Relaxed structures from a DFT study of Sb on W's site at the 1/2⟨111⟩ edge dislocation in W (Im-3m)

They can include metastable forms and reference structures, such as a clean host or a free molecule. Learned potentials proposed many of the starting structures, and made any amorphous part.

The defect in the dipole's cell (SbW608), relaxed in PBEsol with the first 429 atoms held:
609
Lattice="39.8148 0 0 0.4843 31.2347 -2.5757 0 0 7.7272" pbc="T T T"
W 19.298 15.622 -1.289
W 0.711 15.689 -1.291
W 3.355 15.82 -1.294
W 16.659 15.759 -1.286
W 6.01 15.929 -1.294
W 14.012 15.882 -1.284
W 8.679 15.984 -1.291
W 11.351 15.967 -1.287
W 0.592 20.234 -1.29
W 3.272 20.339 -1.292
W 16.762 20.297 -1.286
W 5.967 20.417 -1.292
W 11.377 20.444 -1.288
W 14.076 20.389 -1.286
W 8.672 20.455 -1.29
W 0.388 24.712 -1.285
W 3.152 24.807 -1.289
W 16.925 24.777 -1.291
W 5.909 24.88 -1.291
W 8.663 24.918 -1.29
W 11.415 24.911 -1.289
W 14.168 24.861 -1.289
W 37.164 28.962 -1.287
W 40.011 29.091 -1.287
W 3.028 29.21 -1.289
W 17.08 29.177 -1.29
W 5.849 29.31 -1.29
W 14.257 29.289 -1.29
W 8.653 29.368 -1.291
W 11.45 29.361 -1.29
W 5.374 9.097 -0.057
W 7.901 9.272 -0.063
W 0.574 0.068 -0.001
W 17.627 0.074 -0.002
W 3.426 0.197 -0.001
W 14.772 0.211 -0.003
W 6.273 0.311 -0.003
W 11.928 0.324 0
W 9.102 0.365 -0.002
W 26.237 4.12 -0.001
W 29.012 4.095 0
W 31.789 4.123 0.001
W 23.455 4.192 0
W 34.573 4.195 0
W 20.657 4.295 0.002
W 37.372 4.295 -0.003
W 0.37 4.408 -0.006
W 17.84 4.415 0.005
W 3.21 4.536 -0.01
W 14.991 4.553 0.006
W 6.105 4.687 -0.01
W 12.079 4.715 -0.001
W 9.093 4.819 0
W 23.569 8.638 -0.002
W 26.292 8.576 -0.002
W 29.019 8.553 -0.001
W 31.748 8.574 0.001
W 34.474 8.634 0.002
W 20.855 8.729 0.001
W 37.193 8.722 -0.002
W 18.154 8.838 0.008
W 39.901 8.827 -0.008
W 2.76 8.949 -0.023
W 15.489 8.968 0.026
W 10.375 9.293 0.041
W 37.052 13.234 0.002
W 21.007 13.252 -0.003
W 18.364 13.384 -0.001
W 39.701 13.363 0
W 2.523 13.502 -0.004
W 15.731 13.528 0.002
W 5.157 13.643 -0.005
W 7.801 13.742 -0.004
W 13.098 13.666 0.002
W 10.452 13.753 0
W 39.592 17.923 -0.003
W 2.43 18.047 -0.005
W 5.097 18.148 -0.005
W 15.82 18.071 0.002
W 7.779 18.21 -0.003
W 10.468 18.217 0
W 13.151 18.166 0.002
W 39.41 22.452 0.003
W 2.308 22.552 -0.002
W 5.031 22.632 -0.004
W 15.933 22.578 -0.001
W 7.758 22.681 -0.003
W 10.486 22.687 -0.001
W 13.212 22.651 0
W 39.164 26.873 0.003
W 2.158 26.983 0
W 16.072 27.02 -0.002
W 4.952 27.076 -0.002
W 7.733 27.134 -0.003
W 10.508 27.145 -0.002
W 13.285 27.104 -0.001
W 21.919 31.124 0
W 36.119 31.087 -0.002
W 38.972 31.217 -0.001
W 12.895 9.13 0.063
W 7.845 6.914 1.249
W 25.276 1.925 1.288
W 28.078 1.872 1.288
W 30.875 1.887 1.288
W 22.458 2.027 1.288
W 33.685 1.962 1.288
W 36.509 2.071 1.286
W 19.623 2.152 1.289
W 39.346 2.193 1.285
W 2.385 2.325 1.284
W 16.77 2.29 1.288
W 13.895 2.44 1.286
W 5.261 2.468 1.286
W 8.141 2.579 1.282
W 11.014 2.568 1.288
W 28.098 6.325 1.287
W 30.85 6.332 1.288
W 22.591 6.436 1.289
W 25.346 6.362 1.287
W 33.605 6.383 1.288
W 19.829 6.534 1.292
W 36.365 6.465 1.286
W 17.058 6.646 1.3
W 39.13 6.564 1.281
W 2.091 6.674 1.271
W 4.908 6.789 1.259
W 14.248 6.765 1.31
W 11.331 6.902 1.325
W 25.418 10.831 1.284
W 28.12 10.79 1.286
W 30.826 10.796 1.288
W 33.528 10.847 1.29
W 22.728 10.913 1.284
W 36.219 10.936 1.29
W 20.054 11.022 1.287
W 38.894 11.047 1.287
W 17.401 11.149 1.293
W 1.731 11.175 1.279
W 4.355 11.326 1.27
W 14.775 11.3 1.302
W 6.958 11.479 1.267
W 9.565 11.543 1.288
W 12.173 11.461 1.306
W 38.766 15.598 1.287
W 1.592 15.734 1.284
W 17.539 15.714 1.289
W 14.896 15.844 1.292
W 4.239 15.86 1.281
W 12.24 15.945 1.29
W 6.899 15.955 1.283
W 9.57 15.986 1.287
W 1.483 20.271 1.284
W 4.169 20.369 1.283
W 6.868 20.435 1.285
W 12.278 20.431 1.289
W 14.973 20.361 1.29
W 9.574 20.457 1.287
W 1.309 24.746 1.289
W 4.072 24.835 1.286
W 15.086 24.836 1.286
W 6.828 24.898 1.285
W 9.58 24.921 1.286
W 12.332 24.899 1.287
W 38.115 29.006 1.289
W 1.141 29.131 1.288
W 18.025 29.135 1.285
W 3.97 29.246 1.286
W 6.786 29.336 1.285
W 12.383 29.343 1.285
W 15.196 29.255 1.286
W 9.586 29.374 1.285
W 3.644 8.994 2.544
W 6.228 9.16 2.504
W 8.746 9.3 2.54
W 18.579 0.028 2.575
W 1.525 0.112 2.575
W 4.377 0.238 2.574
W 15.724 0.166 2.573
W 7.218 0.338 2.571
W 12.874 0.291 2.574
W 10.042 0.362 2.574
W 27.163 4.106 2.575
W 29.937 4.099 2.576
W 32.716 4.143 2.576
W 24.384 4.164 2.575
W 35.505 4.226 2.575
W 21.591 4.258 2.577
W 38.308 4.331 2.572
W 1.313 4.449 2.568
W 18.781 4.373 2.579
W 15.946 4.505 2.583
W 4.167 4.583 2.566
W 7.089 4.737 2.574
W 13.058 4.661 2.581
W 10.076 4.81 2.566
W 24.476 8.614 2.573
W 27.2 8.563 2.574
W 29.928 8.555 2.576
W 32.656 8.59 2.577
W 21.758 8.696 2.575
W 35.381 8.661 2.577
W 19.052 8.8 2.581
W 38.098 8.755 2.572
W 0.982 8.865 2.564
W 16.375 8.921 2.593
W 13.754 9.07 2.625
W 11.222 9.255 2.642
W 35.28 13.158 2.579
W 19.244 13.339 2.574
W 37.936 13.276 2.577
W 0.766 13.408 2.574
W 16.608 13.479 2.577
W 3.401 13.55 2.571
W 13.976 13.623 2.578
W 6.037 13.683 2.571
W 11.336 13.732 2.577
W 8.685 13.758 2.573
W 0.66 17.966 2.572
W 16.705 18.033 2.577
W 3.317 18.084 2.57
W 14.043 18.138 2.578
W 5.99 18.174 2.571
W 8.675 18.219 2.573
W 11.364 18.205 2.576
W 0.498 22.487 2.577
W 16.838 22.548 2.574
W 3.215 22.581 2.572
W 14.12 22.63 2.576
W 5.939 22.653 2.572
W 8.667 22.688 2.573
W 11.395 22.68 2.575
W 40.102 26.911 2.577
W 3.09 27.016 2.574
W 17.005 26.986 2.572
W 5.88 27.1 2.573
W 8.658 27.144 2.573
W 11.433 27.137 2.574
W 14.212 27.08 2.574
W 37.07 31.13 2.574
W 20.015 31.216 2.575
W 3.022 6.712 3.841
W 5.87 6.835 3.829
W 5.223 11.382 3.842
W 7.826 11.514 3.846
W 26.212 1.9 3.864
W 29.01 1.869 3.864
W 31.81 1.906 3.864
W 23.399 1.989 3.863
W 34.625 1.996 3.863
W 20.57 2.109 3.864
W 37.454 2.111 3.861
W 0.48 2.236 3.86
W 17.724 2.243 3.864
W 3.342 2.372 3.86
W 14.856 2.39 3.862
W 6.223 2.512 3.862
W 11.973 2.532 3.86
W 9.099 2.584 3.859
W 26.263 6.345 3.862
W 29.015 6.322 3.863
W 31.768 6.345 3.864
W 23.51 6.408 3.863
W 34.524 6.407 3.863
W 20.75 6.499 3.866
W 37.286 6.497 3.86
W 0.238 6.599 3.854
W 17.984 6.607 3.872
W 15.193 6.724 3.884
W 8.96 6.919 3.85
W 12.319 6.864 3.899
W 26.318 10.813 3.861
W 29.022 10.786 3.862
W 31.728 10.808 3.864
W 23.624 10.882 3.859
W 34.427 10.874 3.866
W 20.943 10.983 3.861
W 37.113 10.971 3.865
W 18.283 11.105 3.866
W 39.78 11.088 3.86
W 2.609 11.222 3.852
W 15.648 11.246 3.874
W 13.041 11.413 3.883
W 10.437 11.53 3.874
W 37.005 15.508 3.865
W 39.646 15.643 3.862
W 18.419 15.668 3.863
W 2.473 15.778 3.858
W 15.778 15.802 3.867
W 5.124 15.897 3.857
W 13.127 15.916 3.867
W 7.788 15.974 3.86
W 10.46 15.981 3.864
W 39.518 20.195 3.863
W 2.377 20.306 3.859
W 15.868 20.331 3.865
W 5.068 20.395 3.859
W 7.77 20.447 3.861
W 13.178 20.412 3.865
W 10.476 20.453 3.863
W 39.28 24.678 3.868
W 2.231 24.778 3.863
W 16.005 24.808 3.861
W 4.99 24.859 3.861
W 7.746 24.911 3.861
W 10.498 24.919 3.862
W 13.25 24.882 3.862
W 39.063 29.049 3.864
W 18.971 29.092 3.86
W 2.086 29.171 3.863
W 16.137 29.217 3.861
W 4.91 29.28 3.861
W 13.319 29.319 3.861
W 7.72 29.356 3.861
W 10.518 29.371 3.861
W 16.676 0.12 5.149
W 5.325 0.277 5.149
W 13.822 0.253 5.149
W 8.161 0.356 5.148
W 36.438 4.259 5.149
W 39.246 4.369 5.146
W 2.259 4.491 5.142
W 5.133 4.634 5.141
W 11.078 4.768 5.137
W 25.384 8.593 5.149
W 39.001 8.79 5.146
W 1.873 8.905 5.135
W 4.513 9.043 5.108
W 7.064 9.223 5.073
W 20.125 13.295 5.148
W 1.645 13.455 5.149
W 4.278 13.598 5.146
W 6.918 13.717 5.147
W 38.711 17.879 5.149
W 1.544 18.008 5.147
W 4.206 18.118 5.146
W 6.884 18.195 5.147
W 4.122 22.608 5.147
W 6.848 22.669 5.148
W 17.939 26.949 5.147
W 6.806 27.119 5.148
W 9.583 27.148 5.149
W 15.141 27.052 5.149
W 39.438 0.025 5.15
W 2.475 0.155 5.151
W 10.984 0.347 5.151
W 25.311 4.14 5.151
W 28.088 4.098 5.151
W 30.863 4.108 5.152
W 22.524 4.224 5.152
W 33.644 4.167 5.151
W 19.72 4.334 5.154
W 16.896 4.459 5.158
W 14.028 4.606 5.156
W 8.095 4.783 5.159
W 28.11 8.556 5.15
W 30.838 8.562 5.152
W 33.565 8.611 5.153
W 22.663 8.666 5.15
W 36.287 8.69 5.151
W 19.952 8.763 5.154
W 17.263 8.878 5.163
W 14.616 9.017 5.187
W 12.057 9.2 5.225
W 9.556 9.3 5.156
W 36.167 13.195 5.154
W 38.819 13.319 5.152
W 17.486 13.431 5.151
W 14.854 13.577 5.154
W 12.218 13.703 5.154
W 9.568 13.762 5.15
W 17.589 17.992 5.153
W 14.932 18.106 5.154
W 9.572 18.221 5.15
W 12.259 18.189 5.153
W 1.403 22.52 5.151
W 15.027 22.606 5.151
W 9.577 22.69 5.15
W 12.304 22.668 5.151
W 38.225 26.834 5.155
W 1.223 26.947 5.152
W 4.022 27.047 5.15
W 12.358 27.123 5.15
W 35.168 31.045 5.15
W 20.968 31.17 5.151
W 38.021 31.173 5.15
W 27.145 1.883 6.44
W 29.943 1.875 6.44
W 32.746 1.932 6.439
W 24.338 1.955 6.439
W 35.567 2.032 6.438
W 21.515 2.067 6.44
W 18.675 2.197 6.44
W 38.399 2.151 6.436
W 1.431 2.28 6.436
W 15.814 2.339 6.439
W 4.301 2.42 6.437
W 12.933 2.49 6.436
W 7.182 2.55 6.436
W 10.057 2.582 6.439
W 27.181 6.332 6.438
W 29.933 6.325 6.439
W 24.428 6.383 6.439
W 32.686 6.362 6.44
W 35.444 6.435 6.438
W 21.671 6.467 6.441
W 38.208 6.53 6.435
W 1.163 6.636 6.426
W 18.907 6.569 6.446
W 3.961 6.749 6.413
W 6.849 6.882 6.393
W 27.219 10.799 6.437
W 29.924 10.788 6.439
W 32.629 10.825 6.441
W 21.835 10.947 6.436
W 24.52 10.855 6.435
W 35.324 10.903 6.442
W 38.005 11.008 6.439
W 0.849 11.131 6.433
W 19.167 11.063 6.44
W 16.523 11.196 6.447
W 3.483 11.273 6.424
W 6.089 11.435 6.417
W 8.694 11.537 6.429
W 37.886 15.553 6.44
W 16.128 6.685 6.456
W 13.293 6.811 6.466
W 10.273 6.922 6.451
W 13.906 11.357 6.457
W 11.304 11.501 6.455
W 27.273 19.713 -1.303
W 29.888 19.707 -1.263
W 32.502 19.816 -1.257
W 24.665 19.862 -1.317
W 22.057 20.037 -1.304
W 35.108 19.975 -1.271
W 37.747 20.111 -1.282
W 19.419 20.179 -1.293
W 25.328 24.414 -1.321
W 34.647 24.496 -1.259
W 22.471 24.557 -1.313
W 37.435 24.605 -1.275
W 19.688 24.677 -1.298
W 25.674 28.746 -1.286
W 28.551 28.663 -1.286
W 31.427 28.707 -1.287
W 34.305 28.831 -1.285
W 22.79 28.898 -1.29
W 19.924 29.045 -1.291
W 28.625 24.371 -1.236
W 31.772 24.373 -1.243
W 26.499 22.015 -0.092
W 23.95 22.214 -0.054
W 29.025 13.021 -0.001
W 31.713 13.049 0.002
W 23.663 13.132 -0.006
W 26.338 13.053 -0.003
W 34.39 13.126 0.003
W 26.373 17.53 -0.009
W 29.027 17.477 0.004
W 31.671 17.536 0.007
W 23.735 17.656 -0.009
W 34.314 17.65 0.007
W 21.104 17.806 -0.004
W 36.949 17.789 0.002
W 18.468 17.946 0
W 29.002 21.95 0.037
W 34.07 22.206 0.045
W 36.719 22.337 0.019
W 21.32 22.364 -0.024
W 18.638 22.482 -0.004
W 27.555 26.462 0.009
W 30.546 26.484 0.004
W 24.586 26.626 -0.011
W 33.482 26.621 0.011
W 21.71 26.782 -0.01
W 36.344 26.753 0.01
W 18.878 26.911 -0.005
W 27.612 30.896 0
W 30.437 30.891 0.002
W 24.775 30.987 -0.001
W 33.274 30.972 0
W 31.506 22.032 0.101
W 26.304 24.373 1.239
W 25.466 15.317 1.282
W 28.135 15.262 1.286
W 30.809 15.268 1.29
W 22.815 15.436 1.281
W 33.472 15.35 1.294
W 36.123 15.466 1.291
W 20.175 15.572 1.285
W 28.149 19.699 1.279
W 30.762 19.739 1.317
W 25.533 19.812 1.254
W 33.364 19.871 1.313
W 22.931 19.985 1.266
W 35.982 20.023 1.301
W 20.304 20.135 1.279
W 38.629 20.154 1.29
W 17.649 20.259 1.287
W 29.767 24.328 1.341
W 32.746 24.421 1.322
W 23.416 24.516 1.26
W 35.58 24.532 1.312
W 20.614 24.639 1.272
W 38.359 24.641 1.296
W 17.846 24.747 1.283
W 26.632 28.707 1.29
W 29.507 28.664 1.291
W 32.387 28.745 1.289
W 23.751 28.845 1.287
W 35.261 28.876 1.291
W 20.877 28.998 1.285
W 27.323 21.974 2.467
W 24.808 22.151 2.491
W 22.204 22.317 2.544
W 27.234 13.036 2.573
W 29.922 13.025 2.576
W 24.553 13.102 2.57
W 32.608 13.068 2.579
W 21.89 13.208 2.571
W 27.254 17.499 2.567
W 29.908 17.488 2.581
W 24.617 17.613 2.567
W 32.555 17.568 2.583
W 35.192 17.696 2.581
W 21.98 17.754 2.568
W 37.829 17.834 2.576
W 19.348 17.902 2.574
W 29.82 21.942 2.641
W 34.945 22.252 2.611
W 19.537 22.445 2.563
W 37.614 22.376 2.585
W 28.551 26.429 2.584
W 31.545 26.535 2.584
W 25.566 26.565 2.569
W 22.663 26.733 2.566
W 34.443 26.668 2.587
W 37.287 26.794 2.583
W 19.817 26.871 2.568
W 25.724 30.947 2.574
W 28.556 30.883 2.576
W 31.382 30.912 2.578
W 34.224 31.009 2.575
W 22.875 31.074 2.576
W 32.347 22.103 2.65
W 26.41 19.769 3.833
W 23.794 19.919 3.833
W 27.313 24.353 3.826
W 24.361 24.466 3.831
W 21.54 24.598 3.844
W 26.355 15.292 3.857
W 29.026 15.256 3.863
W 31.696 15.293 3.867
W 23.697 15.393 3.857
W 34.357 15.385 3.869
W 21.055 15.526 3.859
W 29.025 19.679 3.868
W 31.633 19.772 3.893
W 34.235 19.924 3.884
W 21.181 20.09 3.851
W 36.865 20.067 3.872
W 18.535 20.22 3.861
W 30.822 24.348 3.903
W 33.705 24.46 3.897
W 36.512 24.569 3.88
W 18.767 24.713 3.855
W 27.591 28.676 3.862
W 30.469 28.678 3.866
W 24.711 28.792 3.864
W 33.348 28.788 3.866
W 21.833 28.948 3.862
W 36.216 28.92 3.866
W 28.129 13.025 5.15
W 25.445 13.075 5.147
W 22.776 13.17 5.146
W 28.14 17.479 5.15
W 25.489 17.561 5.14
W 22.857 17.705 5.142
W 20.227 17.854 5.149
Sb 28.165 22.045 5.104
W 25.583 22.071 5.057
W 23.06 22.262 5.108
W 20.419 22.405 5.137
W 17.739 22.516 5.147
W 29.551 26.454 5.141
W 23.623 26.679 5.143
W 20.761 26.827 5.142
W 26.67 30.917 5.149
W 30.818 13.034 5.153
W 33.499 13.096 5.155
W 30.796 17.5 5.158
W 33.436 17.607 5.159
W 36.071 17.742 5.155
W 30.728 21.978 5.243
W 33.229 22.152 5.213
W 35.841 22.295 5.174
W 38.51 22.413 5.159
W 26.552 26.509 5.159
W 32.515 26.575 5.168
W 35.395 26.711 5.163
W 29.495 30.883 5.153
W 32.327 30.938 5.152
W 23.827 31.028 5.151
W 27.245 15.272 6.436
W 29.918 15.258 6.442
W 32.585 15.318 6.444
W 24.583 15.355 6.433
W 35.24 15.425 6.444
W 21.935 15.479 6.434
